Relaxed crystal structures

AlPO4 (P21), relaxed in r2SCAN0:
{"group": "P2_1", "cell": {"a": 5.094, "b": 8.309, "c": 5, "beta": 119.28}, "sites": [["Al", "2a", 0.1702, 0, 0.4188], ["P", "2a", 0.1729, 0.3743, 0.2525], ["O", "2a", -0.0498, 0.389, 0.9133], ["O", "2a", 0.0746, 0.4785, 0.4371], ["O", "2a", 0.1885, 0.2005, 0.3469], ["O", "2a", 0.5202, 0.9301, 0.6895]]}

BPO4 (P3121), relaxed in r2SCAN0:
{"group": "P3_121", "cell": {"a": 4.456, "c": 9.888}, "sites": [["B", "3a", 0.4663, 0, "1/3"], ["P", "3b", 0.4656, 0, "5/6"], ["O", "6c", 0.4075, 0.2705, 0.3859], ["O", "6c", 0.4061, 0.2813, 0.8906]]}

BPO4 (Pc), relaxed in r2SCAN0:
{"group": "Pn", "cell": {"a": 4.459, "b": 4.511, "c": 6.134, "beta": 90.12}, "sites": [["P", "2a", 0, 0.8054, 0.125], ["B", "2a", 0.4998, 0.6938, 0.8755], ["O", "2a", 0.3301, 0.7774, 0.0673], ["O", "2a", 0.818, 0.7236, 0.9247], ["O", "2a", 0.9256, 0.1231, 0.1874], ["O", "2a", 0.9302, 0.6121, 0.3217]]}

BeBPO4F2 (Fdd2), relaxed in r2SCAN0:
{"group": "Fdd2", "cell": {"a": 6.279, "b": 6.237, "c": 20.511}, "sites": [["P", "8a", 0, 0, 0], ["B", "8a", 0, 0, 0.328], ["Be", "8a", 0, 0, 0.6686], ["O", "16b", 0.1916, 0.9381, 0.0436], ["F", "16b", 0.4258, 0.8076, 0.1201], ["O", "16b", 0.3046, 0.0587, 0.2096]]}

LiBePO2F4 (Fdd2), relaxed in r2SCAN0:
{"group": "Fdd2", "cell": {"a": 6.582, "b": 7.238, "c": 23.308}, "sites": [["P", "8a", 0, 0, 0], ["Be", "8a", 0, 0, 0.3207], ["Li", "8a", 0, 0, 0.6424], ["O", "16b", 0.179, 0.9256, 0.0292], ["F", "16b", 0.4305, 0.803, 0.1061], ["F", "16b", 0.3248, 0.1032, 0.2068]]}

SiBPO6 (Fdd2), relaxed in r2SCAN0:
{"group": "Fdd2", "cell": {"a": 6.367, "b": 6.401, "c": 20.605}, "sites": [["P", "8a", 0, 0, 0], ["B", "8a", 0, 0, 0.3297], ["Si", "8a", 0, 0, 0.6569], ["O", "16b", 0.1922, 0.9343, 0.0378], ["O", "16b", 0.4298, 0.8027, 0.1168], ["O", "16b", 0.3094, 0.066, 0.2062]]}

BPO4 (C2221), relaxed in r2SCAN0:
{"group": "C222_1", "cell": {"a": 6.298, "b": 6.292, "c": 6.131}, "sites": [["B", "4b", 0, 0.1864, 0.25], ["P", "4a", 0.312, 0, 0], ["O", "8c", 0.1809, 0.0506, 0.2009], ["O", "8c", 0.4545, 0.1867, 0.942]]}
